Relaxed structures from a DFT study of La on C's site in SiC (P63mc)

They can include metastable forms and reference structures, such as a clean host or a free molecule. Learned potentials proposed many of the starting structures, and made any amorphous part.

A periodic cell (C91LaSi92, charge +4, atomic moments summing to 0.5 μB), relaxed in r2SCAN:
184
Lattice="1.5389 7.9964 10.0772 10.7724 7.9964 0 -9.2335 10.6619 0" pbc="T T T"
Si 6.153 5.343 0.01
Si -4.618 7.994 0.003
Si -1.548 7.986 0.014
Si 1.547 7.987 0.014
Si 4.619 7.998 0.001
Si -3.086 10.652 0.009
Si -0.002 10.656 0.014
Si 3.082 10.656 0.007
Si -4.621 13.326 0.006
Si -1.543 13.326 0.008
Si 1.54 13.324 0.011
Si 4.626 13.318 0.009
Si -0.003 15.993 0.001
Si 3.082 15.996 0.005
C 1.577 2.686 1.843
C 1.539 18.614 1.846
C 0.001 5.329 1.894
C 3.084 5.334 1.888
C -4.619 7.996 1.887
C -1.54 7.992 1.893
C 1.539 7.994 1.894
C 4.62 7.998 1.887
C 7.697 7.994 1.893
C -6.158 10.661 1.895
C -3.078 10.657 1.89
C -0.002 10.659 1.889
C 3.073 10.661 1.887
C 6.152 10.661 1.886
C 9.205 10.677 1.852
C -4.612 13.328 1.893
C -1.536 13.322 1.886
C 1.539 13.322 1.888
C 4.615 13.323 1.888
C 7.69 13.328 1.888
C -3.076 15.995 1.894
C 0 15.982 1.888
C 3.079 15.986 1.891
Si 10.782 9.77 2.149
Si -1.545 4.454 2.493
Si 1.548 4.455 2.487
Si -3.081 7.113 2.512
Si 0 7.112 2.519
Si 3.082 7.117 2.509
Si 6.151 7.108 2.517
Si -4.614 9.768 2.517
Si -1.539 9.769 2.521
Si 1.536 9.772 2.52
Si 4.609 9.773 2.509
Si 7.682 9.77 2.491
Si -6.143 12.438 2.49
Si -3.07 12.431 2.508
Si 0.001 12.433 2.519
Si 3.078 12.434 2.519
Si 6.15 12.438 2.508
Si -4.612 15.107 2.509
Si -1.544 15.094 2.509
Si 1.54 15.093 2.509
Si 4.624 15.095 2.509
Si -0.007 17.754 2.49
Si 3.084 17.756 2.492
C 1.537 4.482 4.396
C 0 7.113 4.413
C 3.082 7.142 4.405
C 7.674 9.745 4.397
C -4.618 9.775 4.411
C -1.538 9.773 4.412
C 1.529 9.775 4.411
C 4.587 9.769 4.404
C -6.133 12.416 4.4
C -3.052 12.419 4.403
C 0.004 12.434 4.412
C 3.077 12.435 4.413
C 6.146 12.441 4.406
C 9.242 12.477 4.397
C -4.613 15.107 4.412
C -1.566 15.074 4.405
C 1.539 15.09 4.412
C 4.643 15.082 4.405
C 7.69 15.136 4.407
C -0.035 17.746 4.4
C -3.082 17.769 4.414
C 3.111 17.753 4.401
Si -1.536 8.008 5.04
Si 1.533 8.011 5.038
Si 4.619 8.009 5.041
Si -3.071 10.647 5.04
Si -0.004 10.66 5.038
Si 3.055 10.662 5.038
Si 6.068 10.667 5.047
Si -4.518 13.33 5.047
Si -1.526 13.305 5.041
Si 1.539 13.303 5.044
Si 4.608 13.314 5.043
Si 7.643 13.405 5.049
Si -0.046 15.896 5.046
Si 3.123 15.899 5.047
Si -3.074 15.997 5.046
Si 6.156 16.003 5.044
Si -6.103 16.077 5.043
La 1.486 20.425 4.965
Si -0.005 5.369 5.057
Si -1.569 18.64 5.061
Si 4.646 18.639 5.063
Si 8.476 11.102 5.316
Si -6.994 13.736 5.283
Si 1.54 17.809 5.3
C 1.538 7.997 6.923
C -3.079 10.656 6.922
C -0.005 10.662 6.924
C 3.07 10.662 6.923
C 6.133 10.652 6.939
C -4.6 13.321 6.934
C -1.538 13.321 6.924
C 1.539 13.324 6.928
C 4.619 13.325 6.926
C 10.769 13.335 6.929
C 7.689 13.352 6.942
C -6.149 16.005 6.93
C -3.08 15.989 6.929
C -0.014 15.973 6.937
C 3.089 15.976 6.937
C 6.155 15.996 6.927
C 9.232 15.996 6.924
C 1.537 18.64 6.947
C -4.618 18.659 6.924
C -1.549 18.65 6.934
C 4.623 18.652 6.932
C 3.084 21.326 6.939
C -0.01 21.326 6.963
Si -0.004 8.888 7.547
Si 3.076 8.887 7.548
Si 1.532 11.547 7.549
Si -1.544 11.545 7.551
Si 4.6 11.554 7.557
Si 7.631 11.587 7.614
Si -3.059 14.216 7.57
Si -0.003 14.189 7.57
Si 3.08 14.191 7.57
Si 6.143 14.23 7.571
Si 9.227 14.237 7.57
Si 1.537 16.801 7.623
Si -7.693 16.893 7.556
Si -4.604 16.894 7.569
Si -1.551 16.867 7.574
Si 4.628 16.869 7.574
Si 7.696 16.881 7.561
Si -3.096 19.543 7.574
Si -0.046 19.52 7.6
Si 3.119 19.519 7.592
Si 6.173 19.537 7.57
Si 4.681 22.246 7.617
Si 1.534 22.259 7.595
C 3.08 8.882 9.442
C -1.554 11.555 9.44
C 1.537 11.552 9.443
C 4.629 11.559 9.442
C 10.769 16.877 9.443
C 3.078 24.859 9.439
C -3.079 14.216 9.456
C -0.001 14.211 9.459
C 3.078 14.212 9.458
C 6.155 14.22 9.458
C 9.236 14.214 9.458
C -4.617 16.882 9.457
C -1.539 16.878 9.457
C 1.538 16.87 9.48
C 4.615 16.88 9.457
C 7.695 16.88 9.454
C -3.077 19.547 9.46
C -0.001 19.543 9.462
C 3.073 19.545 9.456
C 6.152 19.544 9.454
C -1.545 22.219 9.479
C 1.539 22.206 9.459
C 4.622 22.211 9.474
Si 1.538 7.976 10.017
Si -0.018 10.67 10.02
Si 3.094 10.673 10.016
Si -1.543 13.327 10.075
Si 1.539 13.326 10.073
Si 4.621 13.332 10.075
Si 9.23 15.993 10.071
Si -4.617 18.658 10.073
Si 7.69 18.655 10.072

A periodic cell (C47LaSi48, charge -1), relaxed in r2SCAN:
96
Lattice="0 0 10.0772 9.2335 5.3309 0 0 10.6619 0" pbc="T T T"
Si 4.601 2.692 0.005
Si 3.065 5.346 0.006
Si 1.509 7.999 0.006
Si 4.58 8.018 0.002
Si 3.061 10.673 0.004
Si 6.12 10.684 0.003
Si 7.677 13.334 0.006
C 7.511 8.101 1.729
C 1.514 2.676 1.879
C 4.595 2.695 1.889
C 3.058 5.348 1.889
C 9.213 5.349 1.878
C 6.142 5.358 1.874
C 1.503 8.002 1.892
C 4.567 8.014 1.885
C 3.064 10.671 1.889
C 6.117 10.699 1.885
C 9.206 10.661 1.876
C 7.674 13.338 1.89
Si 9.024 7.229 2.175
Si 3.077 1.784 2.513
Si 1.515 4.455 2.511
Si 4.609 4.473 2.518
Si 7.67 4.459 2.51
Si 3.045 7.119 2.536
Si 6.1 7.132 2.507
Si 1.532 9.772 2.515
Si 4.6 9.784 2.519
Si 7.646 9.807 2.505
Si 9.205 12.431 2.521
Si 6.13 12.465 2.534
C 7.643 4.435 4.378
C 1.528 4.496 4.379
C 4.668 4.485 4.389
C 3.082 7.109 4.417
C 6.106 7.123 4.395
C 1.617 9.684 4.416
C 4.638 9.767 4.407
C 7.658 9.817 4.393
C 3.194 12.414 4.412
C 6.156 12.447 4.415
C 9.222 12.376 4.392
La 0.678 1.38 4.5
Si 6.172 5.367 5.027
Si 4.6 7.997 5.033
Si 9.213 10.632 5.028
Si 6.152 10.688 5.033
Si 4.674 2.727 5.083
Si 3.134 5.353 5.064
Si 1.52 7.917 5.083
Si 7.602 8.058 5.064
Si 3.144 10.623 5.065
Si 7.706 13.275 5.067
Si 2.327 3.154 5.358
Si 9.2 15.071 5.362
C 6.156 5.336 6.923
C 4.603 8.008 6.916
C 3.081 10.66 6.941
C 6.139 10.669 6.916
C 9.229 10.659 6.923
C 1.521 2.661 6.968
C 3.093 5.382 6.968
C 9.226 5.352 6.974
C 1.563 7.957 6.978
C 7.636 8.031 6.975
C 4.663 13.323 6.978
C 7.657 13.288 6.968
Si 7.676 6.244 7.547
Si 6.109 8.912 7.543
Si 9.208 8.888 7.543
Si 3.124 3.591 7.551
Si 1.547 6.209 7.588
Si 4.621 6.249 7.569
Si 3.072 8.87 7.572
Si 1.545 11.549 7.571
Si 7.672 11.537 7.568
Si 4.629 11.563 7.573
Si 6.169 14.214 7.587
Si 9.223 14.158 7.552
C 7.675 6.237 9.437
C 6.071 8.936 9.412
C 9.21 8.895 9.435
C 1.526 0.899 9.455
C 3.073 3.578 9.46
C 6.148 3.578 9.472
C 1.516 6.218 9.473
C 4.608 6.243 9.46
C 3.045 8.898 9.462
C 4.591 11.574 9.463
C 7.672 11.55 9.462
C 9.212 14.211 9.46
Si 7.612 8.045 9.971
Si 1.528 2.682 10.061
Si 9.216 5.335 10.061
Si 6.144 5.355 10.075
Si 9.209 10.66 10.076

A periodic cell (C47LaSi48, charge +1, atomic moments summing to 1 μB), relaxed in r2SCAN:
96
Lattice="0 0 10.0772 9.2335 5.3309 0 0 10.6619 0" pbc="T T T"
C 1.592 2.679 1.813
C 7.66 8.01 1.808
C 0.008 10.599 1.809
C 0.01 5.308 1.875
C 3.098 5.324 1.877
C 6.174 5.324 1.872
C 1.548 7.974 1.876
C 4.618 7.991 1.876
C 3.077 10.656 1.875
C 6.156 10.653 1.876
C 4.636 13.321 1.877
C 7.706 13.304 1.876
Si 0.005 1.763 2.299
Si 1.557 4.426 2.48
Si 4.638 4.437 2.496
Si 0.01 7.081 2.497
Si 3.087 7.097 2.503
Si 6.164 7.104 2.478
Si 1.538 9.756 2.479
Si 4.612 9.769 2.496
Si 7.695 9.757 2.479
Si 3.087 12.438 2.48
Si 6.165 12.425 2.503
Si 7.71 15.086 2.479
C 4.652 4.446 4.385
C 1.55 4.479 4.377
C 0.012 7.065 4.387
C 3.09 7.102 4.395
C 6.124 7.067 4.375
C 1.587 9.74 4.376
C 4.598 9.78 4.387
C 7.707 9.809 4.375
C 3.126 12.407 4.377
C 6.168 12.424 4.394
C 7.658 15.068 4.376
Si 0.01 5.321 5.034
Si 6.161 5.317 5.032
Si 3.137 5.362 5.039
Si 1.557 7.933 5.04
Si 4.579 8.011 5.043
Si 3.086 10.651 5.033
Si 6.124 10.681 5.041
Si 4.686 13.337 5.038
Si 7.7 13.257 5.042
La 0.023 1.771 5.074
Si 2.298 3.09 5.299
Si 6.966 8.407 5.293
Si 0.003 9.8 5.294
C 0.01 5.322 6.918
C 3.099 5.35 6.931
C 6.16 5.316 6.916
C 1.569 7.959 6.929
C 4.592 7.981 6.931
C 3.09 10.649 6.917
C 6.152 10.685 6.93
C 4.658 13.311 6.931
C 7.685 13.289 6.93
C 1.575 2.669 6.972
C 7.684 7.992 6.973
C 0.004 10.63 6.973
Si 0.015 3.583 7.589
Si 3.154 3.581 7.571
Si 1.564 6.204 7.569
Si 4.624 6.225 7.566
Si 7.667 6.187 7.588
Si 0.009 8.804 7.559
Si 3.079 8.863 7.566
Si 6.104 8.909 7.555
Si 1.585 11.521 7.586
Si 7.691 11.536 7.566
Si 4.63 11.554 7.568
Si 6.18 14.193 7.566
C 0.011 3.544 9.445
C 3.119 3.56 9.438
C 4.635 6.216 9.45
C 7.703 6.207 9.444
C 0.012 8.84 9.432
C 6.137 8.892 9.43
C 1.55 11.539 9.444
C 6.178 14.207 9.45
C 1.552 6.198 9.453
C 3.079 8.878 9.451
C 4.619 11.546 9.452
C 7.704 11.529 9.451
Si 1.573 2.668 10.036
Si 7.678 8 10.032
Si 0.009 10.621 10.032
Si 0.01 5.319 10.071
Si 3.098 5.325 10.072
Si 6.166 5.319 10.069
Si 1.548 7.975 10.07
Si 4.619 7.993 10.07
Si 3.087 10.651 10.071
Si 6.155 10.654 10.069
Si 4.637 13.322 10.072
Si 7.708 13.305 10.07

A periodic cell (C47LaSi48, charge +3), relaxed in r2SCAN:
96
Lattice="0 0 10.0772 9.2335 5.3309 0 0 10.6619 0" pbc="T T T"
Si 0.01 5.339 0.002
Si 3.095 5.348 0.011
Si 1.556 7.98 0.007
Si 4.604 8.002 0.005
Si 3.091 10.664 0.003
Si 6.151 10.682 0.007
Si 4.642 13.33 0.012
Si 7.695 13.311 0.004
Si 0.071 1.816 1.69
C 1.612 2.706 1.852
C 0.009 5.328 1.887
C 3.087 5.339 1.892
C 6.152 5.326 1.888
C 1.544 7.991 1.889
C 4.617 8.008 1.89
C 7.691 8 1.861
C 0.003 10.653 1.861
C 3.082 10.668 1.887
C 6.156 10.665 1.89
C 4.63 13.328 1.893
C 7.707 13.318 1.889
Si 4.612 4.437 2.521
Si 1.55 4.472 2.522
Si 0.008 7.101 2.519
Si 3.083 7.106 2.521
Si 6.121 7.093 2.491
Si 1.57 9.757 2.498
Si 4.616 9.781 2.519
Si 7.698 9.804 2.499
Si 3.111 12.431 2.522
Si 6.159 12.441 2.52
Si 7.667 15.078 2.492
La 8.726 6.818 4.201
C 4.62 4.441 4.41
C 1.565 4.474 4.412
C 0.006 7.076 4.409
C 3.091 7.093 4.408
C 6.113 7.096 4.416
C 1.588 9.739 4.392
C 4.594 9.792 4.409
C 7.692 9.827 4.392
C 3.121 12.442 4.412
C 6.152 12.454 4.408
C 7.667 15.071 4.418
Si 1.569 7.923 5.045
Si 6.109 10.721 5.045
Si 4.641 2.68 5.051
Si 0.018 5.319 5.052
Si 3.106 5.341 5.051
Si 6.117 5.307 5.076
Si 4.553 8.026 5.066
Si 3.079 10.68 5.052
Si 7.691 13.253 5.065
Si 1.737 2.777 5.162
Si 0.035 9.835 5.349
Si 6.993 8.437 5.35
C 4.63 2.672 6.929
C 0.004 5.323 6.932
C 3.092 5.335 6.929
C 6.149 5.325 6.939
C 1.56 7.975 6.935
C 4.592 7.995 6.949
C 3.075 10.665 6.932
C 6.148 10.688 6.936
C 7.684 13.304 6.95
C 0 0.013 6.967
C 1.589 2.693 7.01
C 7.707 7.987 6.967
Si 1.561 0.904 7.554
Si 0.026 3.561 7.555
Si 3.13 3.582 7.577
Si 1.556 6.201 7.57
Si 4.609 6.226 7.574
Si 7.674 6.205 7.556
Si 0.004 8.815 7.587
Si 3.071 8.889 7.577
Si 6.098 8.921 7.586
Si 7.696 11.538 7.576
Si 4.611 11.57 7.57
Si 6.161 14.203 7.574
C 7.692 6.216 9.444
C 1.547 0.894 9.452
C 0.011 3.555 9.453
C 3.141 3.588 9.454
C 1.55 6.211 9.458
C 4.627 6.233 9.461
C 0.012 8.848 9.459
C 3.074 8.893 9.463
C 6.131 8.91 9.459
C 7.701 11.541 9.463
C 4.617 11.561 9.458
C 6.174 14.214 9.461
Si 1.616 2.707 9.979
Si 7.657 8.018 9.989
Si 0.002 10.616 9.989
Si 6.147 5.324 10.073

A periodic cell (C47LaSi48, charge +3), relaxed in r2SCAN:
96
Lattice="0 0 10.0772 9.2335 5.3309 0 0 10.6619 0" pbc="T T T"
Si 0.001 5.333 0
Si 6.154 5.33 0.001
Si 1.544 7.984 0.002
Si 4.607 8.001 0.003
Si 3.08 10.662 0.001
Si 6.148 10.672 0.002
Si 4.628 13.331 -0.001
Si 7.694 13.317 0.004
C 1.583 2.691 1.824
C 7.659 8.02 1.827
C 0.003 10.617 1.828
C 4.624 2.672 1.882
C 0.001 5.321 1.888
C 3.088 5.333 1.882
C 6.166 5.336 1.887
C 1.54 7.986 1.884
C 4.612 8.003 1.887
C 3.07 10.667 1.89
C 6.147 10.667 1.885
C 7.698 13.319 1.887
Si 0.002 1.778 2.269
Si 3.08 1.788 2.481
Si 1.549 4.441 2.48
Si 4.626 4.448 2.498
Si 0.002 7.097 2.499
Si 3.08 7.106 2.491
Si 6.155 7.118 2.482
Si 1.534 9.762 2.482
Si 4.608 9.78 2.501
Si 7.683 9.774 2.482
Si 6.155 12.441 2.491
Si 7.703 15.098 2.483
C 7.671 4.438 4.396
C 1.538 4.482 4.388
C 4.638 4.454 4.397
C 0.006 7.088 4.4
C 3.087 7.105 4.389
C 6.14 7.089 4.394
C 1.578 9.745 4.392
C 4.602 9.788 4.402
C 7.689 9.822 4.391
C 3.109 12.421 4.388
C 6.157 12.446 4.389
Si 3.132 5.378 5.041
La 9.209 7.087 5.033
Si 1.571 7.924 5.041
Si 4.552 8.019 5.05
Si 6.107 10.724 5.043
Si 4.684 13.349 5.042
Si 7.682 13.257 5.049
Si 6.15 5.326 5.056
Si 3.083 10.656 5.054
Si 9.231 10.671 5.053
Si 2.252 3.08 5.29
Si 6.96 8.43 5.301
Si 0.007 9.801 5.306
C 1.546 2.671 6.95
C 3.083 5.348 6.925
C 6.145 5.325 6.927
C 1.554 7.976 6.926
C 4.592 7.993 6.93
C 3.081 10.657 6.927
C 6.144 10.684 6.927
C 9.231 10.667 6.926
C 4.634 13.323 6.926
C 7.679 13.308 6.93
C 7.666 8.002 6.966
C 9.223 15.966 6.969
Si 3.143 3.591 7.597
Si 1.547 6.212 7.576
Si 4.616 6.23 7.575
Si 7.649 6.193 7.597
Si 3.071 8.878 7.577
Si 6.088 8.92 7.602
Si 9.23 8.93 7.591
Si 1.577 11.525 7.593
Si 7.685 11.546 7.576
Si 4.614 11.56 7.577
Si 9.231 14.139 7.603
Si 6.165 14.21 7.576
C 1.541 0.89 9.448
C 0.002 3.555 9.447
C 3.105 3.57 9.446
C 1.542 6.211 9.456
C 4.624 6.227 9.456
C 7.694 6.219 9.452
C 0.004 8.858 9.455
C 3.072 8.888 9.458
C 6.135 8.902 9.455
C 7.694 11.544 9.457
C 4.611 11.556 9.457
C 6.167 14.218 9.456
Si 1.561 2.679 10.039
Si 7.676 8.01 10.04
Si 0.002 10.638 10.04
Si 3.086 5.339 10.076

A periodic cell (C47LaSi48, atomic moments summing to 0.5 μB), relaxed in r2SCAN:
96
Lattice="0 0 10.0772 9.2335 5.3309 0 0 10.6619 0" pbc="T T T"
Si 6.156 5.346 0.001
Si 1.546 8.002 0.007
Si 4.614 8.025 0.006
Si 6.152 10.687 0.007
Si 7.705 13.334 0.007
C 1.702 2.774 1.728
C 0.005 0.022 1.886
C 4.647 2.685 1.882
C 0.008 5.336 1.88
C 6.153 5.344 1.893
C 3.096 5.37 1.88
C 1.544 8.008 1.889
C 4.621 8.031 1.891
C 7.702 8.011 1.886
C 3.074 10.69 1.881
C 6.156 10.682 1.89
C 7.713 13.336 1.891
Si 0.192 1.903 2.185
Si 3.109 1.807 2.503
Si 7.685 4.444 2.511
Si 1.567 4.478 2.502
Si 4.614 4.456 2.512
Si 0.01 7.106 2.517
Si 3.085 7.131 2.521
Si 6.138 7.121 2.512
Si 1.545 9.788 2.509
Si 4.607 9.806 2.518
Si 7.698 9.793 2.509
Si 6.166 12.455 2.521
C 3.102 1.798 4.394
C 4.59 4.439 4.401
C 1.557 4.474 4.393
C 3.063 7.096 4.406
C 6.02 7.107 4.426
C 1.587 9.74 4.386
C 4.564 9.813 4.4
C 7.679 9.852 4.386
C 9.227 12.397 4.399
C 6.128 12.454 4.406
C 7.613 15.011 4.426
La 8.519 6.714 4.5
Si 4.612 2.676 5.035
Si 0.012 5.311 5.033
Si 3.074 5.341 5.034
Si 3.053 10.704 5.034
Si 1.599 2.714 5.06
Si 6.078 5.301 5.069
Si 1.543 7.928 5.053
Si 4.518 8.044 5.069
Si 6.087 10.722 5.054
Si 7.676 13.241 5.069
Si 6.91 8.5 5.354
Si 0.031 9.756 5.353
C 4.618 2.68 6.916
C 3.079 5.346 6.915
C 6.137 5.334 6.939
C 3.062 10.677 6.922
C 9.226 10.663 6.921
C 1.576 2.702 6.97
C 9.22 5.344 6.964
C 1.555 7.973 6.953
C 4.571 8.01 6.962
C 7.686 8.002 6.965
C 6.131 10.71 6.954
C 7.67 13.305 6.963
Si 1.542 0.919 7.548
Si 0.015 3.564 7.548
Si 3.104 3.584 7.543
Si 1.545 6.208 7.567
Si 4.595 6.241 7.568
Si 7.669 6.22 7.57
Si 3.057 8.898 7.58
Si 6.098 8.93 7.59
Si 7.683 11.548 7.58
Si 4.597 11.583 7.568
Si 6.151 14.208 7.569
Si 9.231 14.166 7.589
C 1.543 0.91 9.438
C 0.008 3.569 9.438
C 3.145 3.608 9.409
C 6.174 3.569 9.459
C 1.546 6.224 9.458
C 7.693 6.234 9.454
C 4.627 6.251 9.457
C 0.01 8.886 9.472
C 3.073 8.911 9.466
C 6.149 8.915 9.472
C 4.613 11.576 9.459
C 7.702 11.556 9.467
Si 1.606 2.719 9.973
Si 0.002 0.014 10.067
Si 4.633 2.692 10.076
Si 0.008 5.335 10.075
Si 3.096 5.354 10.074
Si 7.695 8.014 10.068
Si 3.073 10.689 10.075

A periodic cell (C47LaSi48, charge +6, net moment 1 μB), relaxed in HSE06:
96
Lattice="0 0 10.0772 9.2335 5.3309 0 0 10.6619 0" pbc="T T T"
Si 1.559 7.98 0.002
Si 4.602 7.992 0.004
Si 6.154 10.684 0.002
Si 7.686 13.313 0.004
Si 0.019 1.785 1.806
C 1.567 2.679 1.868
C 4.621 2.671 1.879
C 0.006 5.332 1.887
C 3.087 5.329 1.879
C 6.162 5.332 1.891
C 1.545 7.992 1.882
C 4.623 8 1.887
C 7.694 8.005 1.89
C 0.009 10.653 1.89
C 3.083 10.663 1.888
C 6.157 10.665 1.883
C 7.703 13.328 1.887
Si 4.619 4.441 2.496
Si 1.548 4.468 2.478
Si 0.006 7.11 2.499
Si 3.084 7.104 2.478
Si 6.137 7.099 2.485
Si 1.569 9.752 2.486
Si 4.624 9.775 2.499
Si 7.694 9.807 2.486
Si 3.106 12.431 2.478
Si 6.157 12.443 2.479
Si 7.68 15.089 2.485
C 1.532 4.45 4.391
C 4.634 4.45 4.4
C 7.701 4.46 4.405
C 0.007 7.101 4.403
C 3.095 7.088 4.373
C 6.175 7.1 4.404
C 1.585 9.739 4.391
C 4.616 9.78 4.403
C 7.691 9.827 4.392
C 3.083 12.426 4.39
C 6.149 12.46 4.373
La 9.04 7.003 4.601
Si 3.144 5.377 5.041
Si 1.589 7.902 5.033
Si 4.541 8.012 5.042
Si 6.101 10.75 5.033
Si 7.673 13.25 5.042
Si 4.691 13.357 5.041
Si -0.001 5.348 5.065
Si 6.147 5.323 5.072
Si 3.094 10.65 5.064
Si 2.149 3.016 5.268
Si 6.972 8.453 5.322
Si 0.038 9.808 5.321
C 1.523 2.654 6.919
C 0.001 5.339 6.925
C 3.083 5.334 6.916
C 6.148 5.324 6.931
C 9.232 5.334 6.926
C 1.548 7.987 6.916
C 4.61 7.993 6.922
C 7.698 7.991 6.926
C 3.087 10.655 6.925
C 6.154 10.671 6.917
C 4.624 13.326 6.916
C 7.69 13.32 6.922
Si 3.147 3.591 7.602
Si 1.545 6.211 7.571
Si 4.62 6.223 7.574
Si 7.657 6.195 7.564
Si 0.003 8.803 7.622
Si 3.076 8.883 7.573
Si 6.089 8.924 7.622
Si 9.232 8.927 7.557
Si 1.577 11.524 7.557
Si 7.694 11.546 7.573
Si 4.615 11.555 7.571
Si 6.163 14.212 7.574
C 0.005 3.554 9.437
C 1.546 6.214 9.449
C 7.7 6.22 9.442
C 1.543 11.551 9.436
C 4.618 11.556 9.45
C 3.107 3.568 9.454
C 4.625 6.225 9.453
C 0.007 8.856 9.471
C 3.079 8.886 9.453
C 6.137 8.902 9.472
C 7.698 11.547 9.453
C 6.167 14.216 9.453
Si 1.578 2.686 9.977
Si 7.668 8.016 9.988
Si 0.006 10.625 9.988
Si 0.005 5.344 10.07
Si 3.087 5.349 10.074
Si 6.148 5.324 10.072
Si 3.093 10.656 10.07
Si 4.639 13.323 10.074

A periodic cell (C47LaSi48, charge +5), relaxed in HSE06:
96
Lattice="0 0 10.0772 9.2335 5.3309 0 0 10.6619 0" pbc="T T T"
Si 4.606 7.994 0.001
Si 7.689 13.316 0.001
Si 0.017 1.784 1.913
C 1.569 2.68 1.862
C 4.621 2.672 1.875
C 0.007 5.333 1.88
C 3.088 5.328 1.875
C 6.166 5.335 1.887
C 1.548 7.99 1.877
C 4.626 8 1.886
C 7.691 8.012 1.888
C 0.014 10.647 1.888
C 3.085 10.664 1.88
C 6.157 10.669 1.877
C 7.705 13.33 1.886
Si 4.622 4.443 2.494
Si 1.548 4.467 2.479
Si 0.009 7.11 2.499
Si 3.088 7.102 2.481
Si 6.143 7.101 2.493
Si 1.576 9.749 2.489
Si 4.625 9.777 2.499
Si 7.694 9.813 2.489
Si 3.105 12.431 2.479
Si 6.158 12.447 2.481
Si 7.685 15.093 2.493
C 1.534 4.459 4.388
C 4.638 4.451 4.395
C 7.699 4.453 4.409
C 0.013 7.102 4.4
C 3.104 7.08 4.374
C 6.166 7.101 4.408
C 1.622 9.702 4.383
C 4.621 9.785 4.401
C 7.678 9.874 4.384
C 3.092 12.424 4.387
C 6.148 12.472 4.374
La 8.981 6.967 4.792
Si 3.145 5.372 5.038
Si 1.603 7.898 5.03
Si 4.552 8.01 5.042
Si 6.105 10.764 5.03
Si 7.678 13.261 5.042
Si 4.688 13.359 5.038
Si 6.148 5.324 5.066
Si 3.098 10.645 5.055
Si 9.231 10.684 5.055
Si 2.148 3.014 5.253
Si 6.971 8.479 5.299
Si 0.062 9.799 5.296
C 1.521 2.653 6.911
C 3.082 5.331 6.914
C 6.146 5.323 6.928
C 1.553 7.978 6.917
C 4.604 7.991 6.924
C 7.68 7.996 6.925
C 3.084 10.654 6.921
C 6.148 10.68 6.917
C 9.232 10.669 6.921
C 4.621 13.327 6.914
C 7.686 13.316 6.924
C 9.228 15.979 6.924
Si 3.137 3.586 7.591
Si 1.546 6.209 7.566
Si 4.616 6.225 7.57
Si 7.654 6.193 7.565
Si 0.002 8.805 7.605
Si 3.075 8.877 7.569
Si 6.089 8.924 7.606
Si 9.227 8.925 7.553
Si 1.573 11.521 7.553
Si 7.688 11.548 7.569
Si 4.614 11.557 7.567
Si 6.162 14.208 7.569
C 0.004 3.553 9.432
C 3.101 3.565 9.449
C 1.546 6.212 9.445
C 7.703 6.222 9.442
C 1.542 11.55 9.431
C 4.615 11.556 9.446
C 4.625 6.224 9.451
C 0.008 8.857 9.463
C 3.079 8.886 9.45
C 6.138 8.902 9.464
C 7.698 11.547 9.45
C 6.165 14.216 9.451
Si 1.57 2.681 9.985
Si 7.671 8.016 9.998
Si 0.008 10.628 9.998
Si 0.004 5.342 10.065
Si 3.086 5.345 10.07
Si 6.151 5.325 10.069
Si 1.557 7.98 10.074
Si 3.091 10.657 10.065
Si 6.152 10.682 10.074
Si 4.635 13.323 10.07

A periodic cell (C47LaSi48, charge +4, net moment 1 μB), relaxed in HSE06:
96
Lattice="0 0 10.0772 9.2335 5.3309 0 0 10.6619 0" pbc="T T T"
C 1.58 2.686 1.827
C 7.669 8.018 1.837
C 0.009 10.624 1.836
C 4.625 2.671 1.873
C 0.005 5.324 1.878
C 3.089 5.33 1.873
C 6.168 5.335 1.881
C 1.544 7.987 1.874
C 4.619 8.001 1.879
C 3.076 10.665 1.878
C 6.152 10.666 1.875
C 7.702 13.323 1.879
Si 0.01 1.779 2.147
Si 1.551 4.45 2.471
Si 4.626 4.445 2.488
Si 0.005 7.102 2.491
Si 3.083 7.105 2.475
Si 6.152 7.111 2.478
Si 1.55 9.757 2.476
Si 4.616 9.778 2.491
Si 7.689 9.787 2.476
Si 3.093 12.442 2.471
Si 6.158 12.441 2.475
Si 7.698 15.095 2.478
C 7.685 4.445 4.393
C 1.54 4.467 4.384
C 4.635 4.45 4.391
C 0.009 7.096 4.394
C 3.092 7.098 4.37
C 6.153 7.094 4.393
C 1.591 9.734 4.382
C 4.613 9.784 4.395
C 7.691 9.833 4.382
C 3.103 12.425 4.383
C 6.156 12.451 4.37
Si -0.001 5.345 5.048
Si 3.14 5.385 5.029
La 9.134 7.056 4.958
Si 1.585 7.914 5.028
Si 4.547 8.013 5.036
Si 3.092 10.651 5.048
Si 6.109 10.74 5.029
Si 4.696 13.349 5.029
Si 7.677 13.255 5.036
Si 6.15 5.325 5.053
Si 2.229 3.061 5.273
Si 6.958 8.449 5.295
Si 0.028 9.8 5.293
C 1.536 2.663 6.917
C 3.081 5.337 6.91
C 6.146 5.323 6.919
C 1.552 7.978 6.913
C 4.599 7.992 6.918
C 7.672 8.001 6.937
C 3.084 10.654 6.917
C 6.147 10.68 6.914
C 9.232 10.668 6.917
C 4.626 13.323 6.909
C 7.684 13.312 6.917
C 9.228 15.969 6.935
Si 3.14 3.587 7.595
Si 1.546 6.21 7.565
Si 4.616 6.226 7.565
Si 7.652 6.192 7.577
Si 0.001 8.805 7.602
Si 3.073 8.877 7.566
Si 6.088 8.922 7.602
Si 9.23 8.929 7.569
Si 1.577 11.522 7.568
Si 7.687 11.547 7.566
Si 4.615 11.557 7.565
Si 6.164 14.209 7.565
C 1.54 0.888 9.432
C 0.003 3.552 9.432
C 3.101 3.564 9.443
C 1.544 6.21 9.444
C 4.623 6.224 9.447
C 7.699 6.219 9.439
C 3.075 8.885 9.447
C 7.695 11.544 9.447
C 4.613 11.555 9.445
C 6.165 14.215 9.446
C 0.006 8.857 9.451
C 6.137 8.9 9.452
Si 1.562 2.676 10.014
Si 7.675 8.01 10.019
Si 0.004 10.634 10.019
Si 0.003 5.335 10.064
Si 3.086 5.34 10.066
Si 6.154 5.327 10.065
Si 1.548 7.982 10.069
Si 4.608 7.997 10.072
Si 3.084 10.659 10.064
Si 6.15 10.674 10.07
Si 4.631 13.326 10.066
Si 7.693 13.316 10.072
